Relaxed structures: Fm-3m MgO(100) on P-4m2 AlInAs2(001) [zincblende (100)]

4 cells of MgO(100) on 2 of AlInAs2(001), with [01-1] along [110]; the film is strained by −1.1% and −1.1% in the plane and +0.8% along its normal. The learned potential PET-MAD placed the film on the substrate, for up to three pairs of terminations. DFT then relaxed up to 6 Å on each side of the interface, with the rest of the substrate held and the rest of the film rigid, and the same atoms of each slab alone.

The interface (8 Al, 16 As, 8 In, 36 Mg and 36 O atoms), relaxed in r2SCAN+rVV10:
104
Lattice="4.1398 4.1398 0 -4.1398 4.1398 0 0 0 53.76" pbc="T T F"
In -0.003 0.006 6.555
As 0 2.473 6.755
As 0.002 5.818 6.755
Al -2.069 6.206 8.182
Al 2.068 6.207 8.184
As -2.086 4.137 9.557
As 2.087 4.136 9.556
In 0 0 11.154
In 0 4.14 11.154
As 0 2.07 12.755
As 0 6.21 12.755
Al -2.07 2.07 14.103
Al 2.07 2.07 14.103
As -2.07 4.14 15.451
As 2.07 4.14 15.451
In 0 0 17.052
In 0 4.14 17.052
As 0 2.07 18.653
As 0 6.21 18.653
Al -2.07 2.07 20.001
Al 2.07 2.07 20.001
As -2.07 4.14 21.349
As 2.07 4.14 21.349
In 0 0 22.95
In 0 4.14 22.95
As 0 2.085 24.541
As 0 6.195 24.541
Al -2.07 2.072 25.9
Al 2.069 2.07 25.9
As -2.443 4.141 27.304
As 2.441 4.141 27.303
In -0.001 4.143 27.857
O -0.001 4.147 30.152
Mg -2.125 4.147 30.303
Mg 2.123 4.147 30.303
Mg -0.001 2.029 30.428
O -2.071 2.077 30.397
O 2.069 2.077 30.397
Mg -0.001 6.265 30.427
O -0.001 0.007 30.458
Mg -0.001 0.007 32.506
Mg -2.071 2.077 32.484
O -0.001 2.097 32.502
Mg 2.069 2.077 32.484
O -2.052 4.147 32.495
Mg -0.001 4.147 32.532
O 2.05 4.147 32.495
O -0.001 6.198 32.502
O -0.001 0.008 34.606
O -2.071 2.078 34.613
Mg -0.001 2.079 34.616
O 2.069 2.078 34.613
Mg -2.07 4.147 34.61
O -0.001 4.147 34.623
Mg 2.068 4.147 34.61
Mg -0.001 6.216 34.616
Mg -0.001 0.008 36.725
Mg -2.071 2.078 36.725
O -0.001 2.078 36.725
Mg 2.069 2.078 36.725
O -2.071 4.148 36.725
Mg -0.001 4.148 36.725
O 2.069 4.148 36.725
O -0.001 6.218 36.725
O -0.001 0.008 38.835
O -2.071 2.078 38.835
Mg -0.001 2.078 38.835
O 2.069 2.078 38.835
Mg -2.071 4.148 38.835
O -0.001 4.148 38.835
Mg 2.069 4.148 38.835
Mg -0.001 6.218 38.835
Mg -0.001 0.008 40.945
Mg -2.071 2.078 40.945
O -0.001 2.078 40.945
Mg 2.069 2.078 40.945
O -2.071 4.148 40.945
Mg -0.001 4.148 40.945
O 2.069 4.148 40.945
O -0.001 6.218 40.945
O -0.002 0.007 43.039
O -2.072 2.076 43.039
O 2.067 2.077 43.039
O -0.002 4.146 43.039
Mg -0.002 2.076 43.058
Mg -2.072 4.146 43.058
Mg 2.068 4.146 43.058
Mg -0.002 6.216 43.058
O -0.003 2.075 45.145
O -2.073 4.145 45.145
O 2.067 4.145 45.145
O -0.003 6.215 45.145
Mg -0.003 0.005 45.164
Mg -2.072 2.075 45.164
Mg 2.067 2.075 45.164
Mg -0.003 4.145 45.164
O -0.002 0.005 47.278
O -2.072 2.075 47.278
Mg -0.002 2.074 47.264
O 2.067 2.075 47.278
Mg -2.072 4.144 47.264
O -0.002 4.145 47.278
Mg 2.067 4.144 47.264
Mg -0.002 6.214 47.264

The strained slab of Fm-3m MgO(100) alone (36 Mg and 36 O atoms), relaxed in r2SCAN+rVV10:
72
Lattice="4.1398 4.1398 0 -4.1398 4.1398 0 0 0 30.24" pbc="T T F"
O -0.001 0.011 6.643
O -2.071 2.081 6.643
O 2.069 2.081 6.643
O -0.001 4.151 6.643
Mg -0.001 2.081 6.683
Mg -2.071 4.151 6.683
Mg 2.069 4.151 6.683
Mg -0.001 6.221 6.683
Mg -0.001 0.011 8.777
Mg -2.071 2.081 8.777
O -0.001 2.081 8.784
Mg 2.069 2.081 8.777
O -2.071 4.151 8.784
Mg -0.001 4.151 8.777
O 2.069 4.151 8.784
O -0.001 6.221 8.784
O -0.001 0.011 10.896
O -2.071 2.081 10.896
Mg -0.001 2.081 10.896
O 2.069 2.081 10.896
Mg -2.071 4.151 10.896
O -0.001 4.151 10.896
Mg 2.069 4.151 10.896
Mg -0.001 6.221 10.896
Mg -0.001 0.012 13.01
Mg -2.071 2.082 13.01
O -0.001 2.082 13.01
Mg 2.069 2.082 13.01
O -2.071 4.151 13.01
Mg -0.001 4.151 13.01
O 2.069 4.151 13.01
O -0.001 6.221 13.01
O -0.001 0.012 15.12
O -2.071 2.082 15.12
Mg -0.001 2.082 15.12
O 2.069 2.082 15.12
Mg -2.071 4.151 15.12
O -0.001 4.151 15.12
Mg 2.069 4.151 15.12
Mg -0.001 6.221 15.12
Mg -0.001 0.012 17.23
Mg -2.071 2.082 17.23
O -0.001 2.082 17.23
Mg 2.069 2.082 17.23
O -2.071 4.151 17.23
Mg -0.001 4.151 17.23
O 2.069 4.151 17.23
O -0.001 6.221 17.23
O -0.002 0.01 19.324
O -2.072 2.08 19.324
Mg -0.002 2.08 19.343
O 2.068 2.08 19.324
Mg -2.072 4.15 19.343
Mg 2.068 4.15 19.343
O -0.002 4.15 19.324
Mg -0.002 6.22 19.343
Mg -0.002 0.009 21.449
Mg -2.072 2.079 21.449
O -0.003 2.079 21.429
Mg 2.068 2.079 21.449
O -2.073 4.149 21.429
Mg -0.002 4.149 21.449
O 2.067 4.149 21.429
O -0.003 6.219 21.429
Mg -0.002 2.078 23.549
Mg -2.072 4.148 23.549
Mg 2.068 4.148 23.549
Mg -0.002 6.218 23.549
O -0.002 0.009 23.563
O -2.072 2.078 23.563
O 2.068 2.078 23.563
O -0.002 4.148 23.563
